Relaxed crystal structures

TlHoF4 (Cmcm), relaxed in r2SCAN:
{"group": "Cmcm", "cell": {"a": 4.334, "b": 13.142, "c": 8.381}, "sites": [["Tl", "4c", 0, 0.2709, 0.25], ["Ho", "4a", 0, 0, 0], ["F", "4b", 0, 0.5, 0], ["F", "4c", 0, 0.0448, 0.25], ["F", "8f", 0, 0.157, 0.5629]]}

Tl2AlF5 (P4/mmm), relaxed in r2SCAN:
{"group": "P4/mmm", "cell": {"a": 3.594, "c": 9.633}, "sites": [["Tl", "2h", 0.5, 0.5, 0.3297], ["Al", "1a", 0, 0, 0], ["F", "2f", 0, 0.5, 0], ["F", "2g", 0, 0, 0.1849], ["F", "1b", 0, 0, 0.5]]}

TlSc2F7 (I4/mmm), relaxed in r2SCAN:
{"group": "I4/mmm", "cell": {"a": 4.093, "c": 16.227}, "sites": [["Tl", "2b", 0, 0, 0.5], ["Sc", "4e", 0, 0, 0.1428], ["F", "2a", 0, 0, 0], ["F", "8g", 0, 0.5, 0.122], ["F", "4e", 0, 0, 0.2564]]}

TlTi2F7 (I4/mmm), relaxed in r2SCAN:
{"group": "I4/mmm", "cell": {"a": 4.077, "c": 16.074}, "sites": [["Tl", "2b", 0, 0, 0.5], ["Ti", "4e", 0, 0, 0.1368], ["F", "2a", 0, 0, 0], ["F", "8g", 0, 0.5, 0.1201], ["F", "4e", 0, 0, 0.2462]]}

TlTi2F7 (Cmmm), relaxed in r2SCAN:
{"group": "Cmmm", "cell": {"a": 6.309, "b": 10.81, "c": 4.006}, "sites": [["Tl", "2a", 0, 0, 0], ["Ti", "4j", 0, 0.3115, 0.5], ["F", "4i", 0, 0.3056, 0], ["F", "8q", 0.1933, 0.1492, 0.5], ["F", "2c", 0.5, 0, 0.5]]}

RbTl2F7 (I4/mmm), relaxed in r2SCAN:
{"group": "I4/mmm", "cell": {"a": 4.323, "c": 16.083}, "sites": [["Rb", "2b", 0, 0, 0.5], ["Tl", "4e", 0, 0, 0.144], ["F", "2a", 0, 0, 0], ["F", "8g", 0, 0.5, 0.1123], ["F", "4e", 0, 0, 0.2706]]}

TlGa2F7 (I4/mmm), relaxed in r2SCAN:
{"group": "I4/mmm", "cell": {"a": 3.742, "c": 17.619}, "sites": [["Tl", "2b", 0, 0, 0.5], ["Ga", "4e", 0, 0, 0.1566], ["F", "2a", 0, 0, 0], ["F", "8g", 0, 0.5, 0.129], ["F", "4e", 0, 0, 0.2558]]}

NaGa2F7 (I4/mmm), relaxed in r2SCAN:
{"group": "I4/mmm", "cell": {"a": 3.816, "c": 14.742}, "sites": [["Na", "2b", 0, 0, 0.5], ["Ga", "4e", 0, 0, 0.1372], ["F", "2a", 0, 0, 0], ["F", "8g", 0, 0.5, 0.1094], ["F", "4e", 0, 0, 0.2556]]}

TlMo2F7 (I4/mmm), relaxed in r2SCAN:
{"group": "I4/mmm", "cell": {"a": 4.172, "c": 15.969}, "sites": [["Tl", "2b", 0, 0, 0.5], ["Mo", "4e", 0, 0, 0.1389], ["F", "2a", 0, 0, 0], ["F", "8g", 0, 0.5, 0.1254], ["F", "4e", 0, 0, 0.2586]]}

CsTl2F7 (I4/mmm), relaxed in r2SCAN:
{"group": "I4/mmm", "cell": {"a": 4.388, "c": 16.392}, "sites": [["Cs", "2b", 0, 0, 0.5], ["Tl", "4e", 0, 0, 0.1448], ["F", "2a", 0, 0, 0], ["F", "8g", 0, 0.5, 0.1191], ["F", "4e", 0, 0, 0.2687]]}
